Relaxed structures: amorphous Y0.7Al0.3O0.91N0.39 on 4H-SiC

The learned potential PET-MAD made the insulator by melting and quenching. DFT then relaxed each cell, the stacks only partly.

A periodic stack with two interfaces, and hydrogen caps where the channel is cut (Al13C120H24N20O48Si120Y31), relaxed in r2SCAN:
376
Lattice="9.2284 5.328 0 -9.2284 5.328 0 0 0 47.001" pbc="T T T"
Si -4.571 2.696 0.011
Si -1.538 2.671 0.014
Si -0.031 5.34 0.093
Si 1.52 8.009 0.119
C 4.595 4.451 0.535
C -3.062 1.788 0.646
C 0.003 1.791 0.609
C 3.057 1.766 0.589
C -1.557 4.442 0.621
C -7.718 4.466 0.622
C -4.613 4.462 0.641
C 1.526 4.457 0.621
C 7.699 4.454 0.602
C -3.086 7.128 0.597
C 3.086 7.119 0.603
C -0.022 7.115 0.676
Si -3.072 1.778 2.517
Si 0.001 1.775 2.509
Si -4.612 4.447 2.513
Si -1.546 4.436 2.517
Si 1.541 4.441 2.517
Si 4.611 4.442 2.471
Si 7.694 4.442 2.5
Si -7.699 4.45 2.518
Si -6.153 7.099 2.494
Si -3.08 7.109 2.494
Si -0.009 7.106 2.543
Si 3.084 7.101 2.51
C -1.538 0.888 3.142
C 1.538 0.888 3.142
C -6.152 3.552 3.142
C -3.076 3.552 3.142
C 0 3.552 3.142
C 3.076 3.552 3.142
C 6.152 3.552 3.142
C -4.614 6.216 3.142
C -1.538 6.216 3.142
C 1.538 6.216 3.142
C 4.614 6.216 3.142
C 0 8.88 3.142
Si -1.538 0.888 5.036
Si 1.538 0.888 5.036
Si -6.152 3.552 5.036
Si -3.076 3.552 5.036
Si 0 3.552 5.036
Si 3.076 3.552 5.036
Si 6.152 3.552 5.036
Si -4.614 6.216 5.036
Si -1.538 6.216 5.036
Si 1.538 6.216 5.036
Si 4.614 6.216 5.036
Si 0 8.88 5.036
C -3.076 1.776 5.666
C 0 1.776 5.666
C 3.076 1.776 5.666
C -7.69 4.44 5.666
C -4.614 4.44 5.666
C -1.538 4.44 5.666
C 1.538 4.44 5.666
C 4.614 4.44 5.666
C 7.69 4.44 5.666
C -3.076 7.104 5.666
C 0 7.104 5.666
C 3.076 7.104 5.666
Si -3.076 1.776 7.554
Si 0 1.776 7.554
Si 3.076 1.776 7.554
Si -7.69 4.44 7.554
Si -4.614 4.44 7.554
Si -1.538 4.44 7.554
Si 1.538 4.44 7.554
Si 4.614 4.44 7.554
Si 7.69 4.44 7.554
Si -3.076 7.104 7.554
Si 0 7.104 7.554
Si 3.076 7.104 7.554
C 0 0 8.178
C -4.614 2.664 8.178
C -1.538 2.664 8.178
C 1.538 2.664 8.178
C 4.614 2.664 8.178
C -6.152 5.328 8.178
C -3.076 5.328 8.178
C 0 5.328 8.178
C 3.076 5.328 8.178
C 6.152 5.328 8.178
C -1.538 7.992 8.178
C 1.538 7.992 8.178
Si 0 0 10.071
Si -4.614 2.664 10.071
Si -1.538 2.664 10.071
Si 1.538 2.664 10.071
Si 4.614 2.664 10.071
Si -6.152 5.328 10.071
Si -3.076 5.328 10.071
Si 0 5.328 10.071
Si 3.076 5.328 10.071
Si 6.152 5.328 10.071
Si -1.538 7.992 10.071
Si 1.538 7.992 10.071
C -3.076 1.776 10.702
C 0 1.776 10.702
C 3.076 1.776 10.702
C -7.69 4.44 10.702
C -4.614 4.44 10.702
C -1.538 4.44 10.702
C 1.538 4.44 10.702
C 4.614 4.44 10.702
C 7.69 4.44 10.702
C -3.076 7.104 10.702
C 0 7.104 10.702
C 3.076 7.104 10.702
H -3.076 1.776 11.772
H 0 1.776 11.772
H 3.076 1.776 11.772
H -7.69 4.44 11.772
H -4.614 4.44 11.772
H -1.538 4.44 11.772
H 1.538 4.44 11.772
H 4.614 4.44 11.772
H 7.69 4.44 11.772
H -3.076 7.104 11.772
H 0 7.104 11.772
H 3.076 7.104 11.772
H -3.076 1.776 15.632
H 0 1.776 15.632
H 3.076 1.776 15.632
H -7.69 4.44 15.632
H -4.614 4.44 15.632
H -1.538 4.44 15.632
H 1.538 4.44 15.632
H 4.614 4.44 15.632
H 7.69 4.44 15.632
H -3.076 7.104 15.632
H 0 7.104 15.632
H 3.076 7.104 15.632
C -3.076 1.776 16.702
C 0 1.776 16.702
C 3.076 1.776 16.702
C -7.69 4.44 16.702
C -4.614 4.44 16.702
C -1.538 4.44 16.702
C 1.538 4.44 16.702
C 4.614 4.44 16.702
C 7.69 4.44 16.702
C -3.076 7.104 16.702
C 0 7.104 16.702
C 3.076 7.104 16.702
Si 0 0 17.333
Si -4.614 2.664 17.333
Si -1.538 2.664 17.333
Si 1.538 2.664 17.333
Si 4.614 2.664 17.333
Si -6.152 5.328 17.333
Si -3.076 5.328 17.333
Si 0 5.328 17.333
Si 3.076 5.328 17.333
Si 6.152 5.328 17.333
Si -1.538 7.992 17.333
Si 1.538 7.992 17.333
C 0 0 19.227
C -4.614 2.664 19.227
C -1.538 2.664 19.227
C 1.538 2.664 19.227
C 4.614 2.664 19.227
C -6.152 5.328 19.227
C -3.076 5.328 19.227
C 0 5.328 19.227
C 3.076 5.328 19.227
C 6.152 5.328 19.227
C -1.538 7.992 19.227
C 1.538 7.992 19.227
Si -3.076 1.776 19.85
Si 0 1.776 19.85
Si 3.076 1.776 19.85
Si -7.69 4.44 19.85
Si -4.614 4.44 19.85
Si -1.538 4.44 19.85
Si 1.538 4.44 19.85
Si 4.614 4.44 19.85
Si 7.69 4.44 19.85
Si -3.076 7.104 19.85
Si 0 7.104 19.85
Si 3.076 7.104 19.85
C -3.076 1.776 21.738
C 0 1.776 21.738
C 3.076 1.776 21.738
C -7.69 4.44 21.738
C -4.614 4.44 21.738
C -1.538 4.44 21.738
C 1.538 4.44 21.738
C 4.614 4.44 21.738
C 7.69 4.44 21.738
C -3.076 7.104 21.738
C 0 7.104 21.738
C 3.076 7.104 21.738
Si -1.538 0.888 22.369
Si 1.538 0.888 22.369
Si -6.152 3.552 22.369
Si -3.076 3.552 22.369
Si 0 3.552 22.369
Si 3.076 3.552 22.369
Si 6.152 3.552 22.369
Si -4.614 6.216 22.369
Si -1.538 6.216 22.369
Si 1.538 6.216 22.369
Si 4.614 6.216 22.369
Si 0 8.88 22.369
C -1.538 0.888 24.262
C 1.538 0.888 24.262
C -6.152 3.552 24.262
C -3.076 3.552 24.262
C 0 3.552 24.262
C 3.076 3.552 24.262
C 6.152 3.552 24.262
C -4.614 6.216 24.262
C -1.538 6.216 24.262
C 1.538 6.216 24.262
C 4.614 6.216 24.262
C 0 8.88 24.262
Si -0.006 1.768 24.903
Si -7.694 4.444 24.894
Si -4.616 4.434 24.887
Si -1.536 4.434 24.888
Si 1.543 4.443 24.853
Si 4.62 4.427 24.917
Si -6.148 7.1 24.889
Si -3.072 7.107 24.921
Si -0.008 7.108 24.89
Si 3.08 7.099 24.867
Si 6.16 7.096 24.905
Si -1.537 9.76 24.943
C 1.55 4.442 26.709
C 3.082 7.082 26.735
C 0.003 1.759 26.798
C -4.611 4.417 26.783
C -1.526 4.43 26.787
C 4.626 4.395 26.82
C -6.151 7.089 26.781
C -0.005 7.096 26.788
C 6.173 7.079 26.8
C 1.536 9.762 26.767
C -3.069 7.088 26.85
C -1.532 9.739 26.866
Si 1.539 2.676 27.29
Si 0.03 5.319 27.325
Si 1.542 7.977 27.313
Si -6.162 5.321 27.428
Si -3.074 5.303 27.363
Si 3.086 5.308 27.398
Si 4.616 7.941 27.35
Si -1.509 2.651 27.481
Si 6.156 5.298 27.492
Si -4.633 7.935 27.49
Si 0.012 10.638 27.515
Si -1.516 7.963 27.568
O 1.56 2.87 28.933
O 0.169 5.271 28.988
O 1.636 8.016 28.965
O -3.076 5.133 29.071
N -6.143 5.264 29.147
N 3.043 5.323 29.104
N -1.573 2.722 29.213
N -9.172 5.343 29.232
N 6.035 5.323 29.234
O -4.64 7.735 29.164
N 4.565 7.906 29.153
N -1.476 7.834 29.319
Al -3.127 3.432 29.704
Al 1.61 4.47 29.707
Al 3.038 8.82 29.669
Al 4.459 6.098 29.859
Y 1.549 1.27 30.354
Y -3.217 8.717 30.421
Y -1.56 0.941 30.463
Y -1.322 5.857 30.479
Y 0.336 8.775 30.597
Y -4.651 5.778 30.77
O -3.34 3.905 31.426
O 1.298 4.157 31.377
N 2.684 8.878 31.432
O 4.534 5.953 31.641
O -2.972 6.83 31.606
O -0.184 7.066 32.016
N -8.851 5.24 32.075
O -6.241 6.361 32.065
O -1.882 1.79 32.463
Al -7.116 4.892 32.595
O 6.588 4.007 32.674
Y 4.023 7.802 32.803
Al -2.326 3.413 32.863
Y 0.963 5.505 32.987
O -1.239 4.76 33.199
Y -1.937 7.406 33.535
Y 4.507 4.76 33.633
Y 8.142 5.352 33.743
O -6.451 4.221 34.105
N 2.875 6.319 34.092
N -3.401 3.284 34.409
O -3.854 6.861 34.609
O 5.94 5.597 34.971
O -0.991 1.931 35.141
O 0.356 5.811 35.138
N -0.533 8.77 35.154
Y 1.63 8.007 35.318
Al -2.778 1.878 35.43
Y -4.711 4.847 35.392
Y -1.253 4.404 35.55
O 3.794 3.842 35.714
Al -4.557 7.664 35.99
Y 1.891 5.008 36.533
O -5.912 3.659 36.821
O -5.458 6.449 36.903
O -2.817 4.967 37.019
O -3.212 8.111 37.072
Y -0.397 1.631 37.195
Y 5.338 4.966 37.173
N -2.659 1.66 37.34
N 0.131 3.813 37.258
Y -0.905 8.376 37.37
O 1.027 7.224 37.468
N 3.509 5.962 38.099
Y -4.38 2.726 38.317
Y -6.932 5.049 38.252
N -0.102 10.328 38.351
Y -3.739 6.419 38.629
Al 2.104 6.985 38.848
Y -1.378 4.305 38.949
O 5.81 4.34 39.328
O -1.528 6.504 39.413
O -3.562 4.355 39.537
O 2.788 8.533 39.483
O -5.677 6.096 39.672
Y 7.446 5.771 39.894
O -0.792 2.417 40.043
Y 3.998 5.15 40.24
O 1.652 5.987 40.241
O 5.441 6.847 40.284
Y -5.381 4.382 41.082
Y -0.208 6.329 41.322
Al -0.558 2.704 41.831
Al 5.603 6.944 42.098
N -0.868 4.483 42.306
O 4.609 5.421 42.339
N -1.781 1.427 42.626
O 1.067 2.545 42.595
N -4.368 3.173 42.633
O -6.851 4.713 42.649
O 0.709 6.825 43.206
Y -2.681 3.905 43.927
Y 1.046 4.404 43.878
Y -7.54 6.269 43.989
Y 3.095 8.511 44.09
Y 4.712 4.457 44.322
Al -1.594 0.967 44.475
Al 0.027 7.155 44.775
O -0.066 0.226 45.234
O -1.5 2.597 45.327
O 1.501 2.765 45.335
O 2.916 5.327 45.251
N 6.294 5.421 45.267
O -4.719 7.923 45.296
O -1.382 7.963 45.338
O -4.475 2.777 45.393
O -6.251 5.133 45.355
O -3.057 5.356 45.353
O -0.056 5.473 45.425
O 1.416 7.971 45.474
Si 3.034 5.352 46.935
Si -4.637 7.959 46.921
Si -0.018 0.031 46.954
Si 1.536 2.689 46.987
Si -6.152 5.3 46.992
Si -3.092 5.36 46.961
Si 6.174 5.357 46.957
Si -1.555 8.014 46.975

A periodic stack with two interfaces, and hydrogen caps where the channel is cut (Al13C120H24N20O48Si120Y31), relaxed in r2SCAN:
376
Lattice="9.2284 5.328 0 -9.2284 5.328 0 0 0 45.2296" pbc="T T T"
Si 0.028 10.607 0.023
Si 1.554 2.632 0.096
Si 0.046 5.347 0.073
Si -1.504 7.975 0.098
Si 6.159 5.304 0.378
C -4.586 4.423 0.529
C -1.513 4.404 0.549
C 0.025 1.724 0.638
C -3.038 1.764 0.607
C 4.6 4.433 0.612
C -6.129 7.073 0.645
C -3.059 7.094 0.621
C 3.098 7.074 0.558
C 1.557 9.728 0.619
C 1.563 4.421 0.67
C 0.03 7.108 0.688
C -1.526 9.76 0.687
Si -3.068 1.785 2.539
Si 0.006 1.768 2.514
Si -4.612 4.44 2.461
Si -1.534 4.43 2.47
Si 1.544 4.441 2.531
Si 4.6 4.437 2.546
Si -6.145 7.088 2.509
Si -3.077 7.092 2.503
Si 0.008 7.104 2.535
Si 3.074 7.099 2.479
Si 1.546 9.761 2.497
Si -1.528 9.766 2.579
C -1.538 0.888 3.142
C 1.538 0.888 3.142
C -6.152 3.552 3.142
C -3.076 3.552 3.142
C 0 3.552 3.142
C 3.076 3.552 3.142
C 6.152 3.552 3.142
C -4.614 6.216 3.142
C -1.538 6.216 3.142
C 1.538 6.216 3.142
C 4.614 6.216 3.142
C 0 8.88 3.142
Si -1.538 0.888 5.036
Si 1.538 0.888 5.036
Si -6.152 3.552 5.036
Si -3.076 3.552 5.036
Si 0 3.552 5.036
Si 3.076 3.552 5.036
Si 6.152 3.552 5.036
Si -4.614 6.216 5.036
Si -1.538 6.216 5.036
Si 1.538 6.216 5.036
Si 4.614 6.216 5.036
Si 0 8.88 5.036
C -3.076 1.776 5.666
C 0 1.776 5.666
C 3.076 1.776 5.666
C -7.69 4.44 5.666
C -4.614 4.44 5.666
C -1.538 4.44 5.666
C 1.538 4.44 5.666
C 4.614 4.44 5.666
C 7.69 4.44 5.666
C -3.076 7.104 5.666
C 0 7.104 5.666
C 3.076 7.104 5.666
Si -3.076 1.776 7.554
Si 0 1.776 7.554
Si 3.076 1.776 7.554
Si -7.69 4.44 7.554
Si -4.614 4.44 7.554
Si -1.538 4.44 7.554
Si 1.538 4.44 7.554
Si 4.614 4.44 7.554
Si 7.69 4.44 7.554
Si -3.076 7.104 7.554
Si 0 7.104 7.554
Si 3.076 7.104 7.554
C 0 0 8.178
C -4.614 2.664 8.178
C -1.538 2.664 8.178
C 1.538 2.664 8.178
C 4.614 2.664 8.178
C -6.152 5.328 8.178
C -3.076 5.328 8.178
C 0 5.328 8.178
C 3.076 5.328 8.178
C 6.152 5.328 8.178
C -1.538 7.992 8.178
C 1.538 7.992 8.178
Si 0 0 10.071
Si -4.614 2.664 10.071
Si -1.538 2.664 10.071
Si 1.538 2.664 10.071
Si 4.614 2.664 10.071
Si -6.152 5.328 10.071
Si -3.076 5.328 10.071
Si 0 5.328 10.071
Si 3.076 5.328 10.071
Si 6.152 5.328 10.071
Si -1.538 7.992 10.071
Si 1.538 7.992 10.071
C -3.076 1.776 10.702
C 0 1.776 10.702
C 3.076 1.776 10.702
C -7.69 4.44 10.702
C -4.614 4.44 10.702
C -1.538 4.44 10.702
C 1.538 4.44 10.702
C 4.614 4.44 10.702
C 7.69 4.44 10.702
C -3.076 7.104 10.702
C 0 7.104 10.702
C 3.076 7.104 10.702
H -3.076 1.776 11.772
H 0 1.776 11.772
H 3.076 1.776 11.772
H -7.69 4.44 11.772
H -4.614 4.44 11.772
H -1.538 4.44 11.772
H 1.538 4.44 11.772
H 4.614 4.44 11.772
H 7.69 4.44 11.772
H -3.076 7.104 11.772
H 0 7.104 11.772
H 3.076 7.104 11.772
H -3.076 1.776 15.632
H 0 1.776 15.632
H 3.076 1.776 15.632
H -7.69 4.44 15.632
H -4.614 4.44 15.632
H -1.538 4.44 15.632
H 1.538 4.44 15.632
H 4.614 4.44 15.632
H 7.69 4.44 15.632
H -3.076 7.104 15.632
H 0 7.104 15.632
H 3.076 7.104 15.632
C -3.076 1.776 16.702
C 0 1.776 16.702
C 3.076 1.776 16.702
C -7.69 4.44 16.702
C -4.614 4.44 16.702
C -1.538 4.44 16.702
C 1.538 4.44 16.702
C 4.614 4.44 16.702
C 7.69 4.44 16.702
C -3.076 7.104 16.702
C 0 7.104 16.702
C 3.076 7.104 16.702
Si 0 0 17.333
Si -4.614 2.664 17.333
Si -1.538 2.664 17.333
Si 1.538 2.664 17.333
Si 4.614 2.664 17.333
Si -6.152 5.328 17.333
Si -3.076 5.328 17.333
Si 0 5.328 17.333
Si 3.076 5.328 17.333
Si 6.152 5.328 17.333
Si -1.538 7.992 17.333
Si 1.538 7.992 17.333
C 0 0 19.227
C -4.614 2.664 19.227
C -1.538 2.664 19.227
C 1.538 2.664 19.227
C 4.614 2.664 19.227
C -6.152 5.328 19.227
C -3.076 5.328 19.227
C 0 5.328 19.227
C 3.076 5.328 19.227
C 6.152 5.328 19.227
C -1.538 7.992 19.227
C 1.538 7.992 19.227
Si -3.076 1.776 19.85
Si 0 1.776 19.85
Si 3.076 1.776 19.85
Si -7.69 4.44 19.85
Si -4.614 4.44 19.85
Si -1.538 4.44 19.85
Si 1.538 4.44 19.85
Si 4.614 4.44 19.85
Si 7.69 4.44 19.85
Si -3.076 7.104 19.85
Si 0 7.104 19.85
Si 3.076 7.104 19.85
C -3.076 1.776 21.738
C 0 1.776 21.738
C 3.076 1.776 21.738
C -7.69 4.44 21.738
C -4.614 4.44 21.738
C -1.538 4.44 21.738
C 1.538 4.44 21.738
C 4.614 4.44 21.738
C 7.69 4.44 21.738
C -3.076 7.104 21.738
C 0 7.104 21.738
C 3.076 7.104 21.738
Si -1.538 0.888 22.369
Si 1.538 0.888 22.369
Si -6.152 3.552 22.369
Si -3.076 3.552 22.369
Si 0 3.552 22.369
Si 3.076 3.552 22.369
Si 6.152 3.552 22.369
Si -4.614 6.216 22.369
Si -1.538 6.216 22.369
Si 1.538 6.216 22.369
Si 4.614 6.216 22.369
Si 0 8.88 22.369
C -1.538 0.888 24.262
C 1.538 0.888 24.262
C -6.152 3.552 24.262
C -3.076 3.552 24.262
C 0 3.552 24.262
C 3.076 3.552 24.262
C 6.152 3.552 24.262
C -4.614 6.216 24.262
C -1.538 6.216 24.262
C 1.538 6.216 24.262
C 4.614 6.216 24.262
C 0 8.88 24.262
Si 0.004 1.78 24.87
Si 3.08 1.78 24.894
Si -4.618 4.432 24.876
Si -1.527 4.436 24.854
Si 1.531 4.449 24.91
Si 4.604 4.44 24.894
Si 7.692 4.445 24.891
Si -3.084 7.113 24.894
Si -0.002 7.11 24.921
Si 3.063 7.105 24.903
Si 6.142 7.105 24.873
Si 1.53 9.766 24.925
C -0.011 1.804 26.732
C -1.53 4.429 26.706
C 3.072 1.791 26.765
C -4.625 4.426 26.757
C 1.504 4.476 26.812
C 4.579 4.459 26.78
C 7.676 4.478 26.779
C -3.104 7.128 26.789
C -0.036 7.135 26.839
C 3.028 7.116 26.799
C 6.111 7.119 26.761
C 1.509 9.783 26.855
Si -1.56 2.651 27.291
Si -3.06 5.318 27.266
Si -0.033 0.077 27.419
Si 1.532 2.677 27.418
Si -6.139 5.349 27.374
Si 3.042 5.35 27.411
Si 6.118 5.353 27.36
Si -1.58 8.04 27.412
Si 4.563 7.98 27.406
Si 4.573 2.689 27.475
Si -0.06 5.356 27.45
Si 1.501 7.994 27.555
O -2.894 5.183 28.871
O -1.574 2.616 28.969
O -5.996 5.309 29.001
O 6.099 5.325 29.003
O -0.041 0.339 29.065
N 1.586 2.69 29.093
O -0.345 5.391 29.087
O 3.021 5.357 29.132
O 4.445 7.791 29.06
O -1.719 8.206 29.065
N 4.561 2.823 29.222
N 1.526 7.933 29.291
Al 6.095 3.689 29.84
Al -1.625 4.252 29.819
Al 2.944 3.607 29.877
Al 0.168 2.132 30.045
Al 3.009 7.064 29.989
Y -7.681 4.777 30.278
Y -4.327 5.84 30.353
Y 5.928 7.029 30.629
Y -0.395 7.213 30.703
O -0.459 3.502 30.944
O -2.967 4.008 31.047
O 6.343 4.584 31.377
O 0.673 1.147 31.481
O 2.706 3.731 31.608
N -2.926 7.118 31.597
N 3.544 7.087 31.809
O 0.456 9.017 31.832
N -5.666 5.624 32.328
O -2.243 1.651 32.497
N -0.069 6.025 32.51
Al -3.085 8.635 32.556
Y -1.426 4.014 32.81
Y 8.43 5.296 32.803
Y 1.863 5.299 32.923
Y 2.16 2.045 33.011
Al -4.067 6.357 33.019
Y 2.553 8.934 33.248
O 4.695 2.776 33.568
O 0.623 3.573 33.641
O -2.899 5.54 34.005
Y 5.317 7.06 33.981
N -2.088 9.091 34.11
Y -0.842 7.088 34.318
O 0.465 0.632 34.454
O -2.091 2.876 34.841
N -5.104 3.352 34.939
N 1.014 8.305 34.869
Al 5.487 3.719 34.954
O 2.318 2.555 35.441
Y 0.019 2.485 35.516
N 4.879 5.402 35.49
Y -3.14 4.414 35.911
O 1.704 5.726 36.246
Y 2.607 7.824 36.342
O -4.249 7.995 36.284
Y -0.103 9.837 36.282
N -1.403 5.962 36.375
Y 3.245 4.247 36.745
Y -6.108 6.325 36.664
N -0.702 1.217 37.232
Al 0.226 5.989 37.206
O -7.351 4.603 37.302
Y 6.153 6.064 37.301
Y -2.668 7.373 37.615
O -2.858 2.915 37.786
O 7.158 4.173 37.842
O -4.286 5.681 37.81
O 2.75 2.471 38.273
N 0.205 7.538 38.343
O 0.374 4.567 38.407
O 3.513 8.004 38.52
N 3.977 5.201 38.783
Y -0.913 2.726 38.897
Y -3.889 4.017 39.332
Y 1.739 8.939 39.286
Al 3.808 6.735 39.72
Y 2.149 4.287 39.764
Y -5.278 6.908 39.84
Y -0.704 6.149 39.943
O -3.039 7.347 39.926
Y -1.4 9.615 40.005
N -1.945 4.295 40.368
O -5.716 4.857 40.413
O -1.003 1.201 40.604
O 5.037 7.552 40.694
O 2.492 6.977 40.975
N 2.554 2.648 41.196
O 0.774 9.774 41.215
O 0.715 5.136 41.322
O -0.773 7.795 41.375
O 6.476 4.529 41.631
Y 0.779 1.213 42.099
Y 6.406 6.646 42.064
Y -5.888 3.535 42.232
Y -2.935 7.707 42.255
Y -1.252 4.373 42.468
Al 1.552 6.178 42.539
Al 0.056 8.784 42.665
Al 3.006 3.306 42.829
N -1.357 2.388 43.407
N 1.53 7.88 43.412
N 4.568 2.791 43.529
O 2.884 5.143 43.462
O -6.28 5.265 43.528
O -2.891 5.512 43.49
O 4.775 7.801 43.538
O -0.017 10.408 43.62
O 1.582 2.658 43.694
O 0.211 5.492 43.696
O -1.371 8.16 43.726
Si -1.456 2.582 45.091
Si -6.161 5.314 45.149
Si -3.036 5.345 45.126
Si 1.55 7.962 45.148
Si 3.053 5.299 45.171
Si 4.655 7.95 45.165
Si -4.603 7.962 45.185
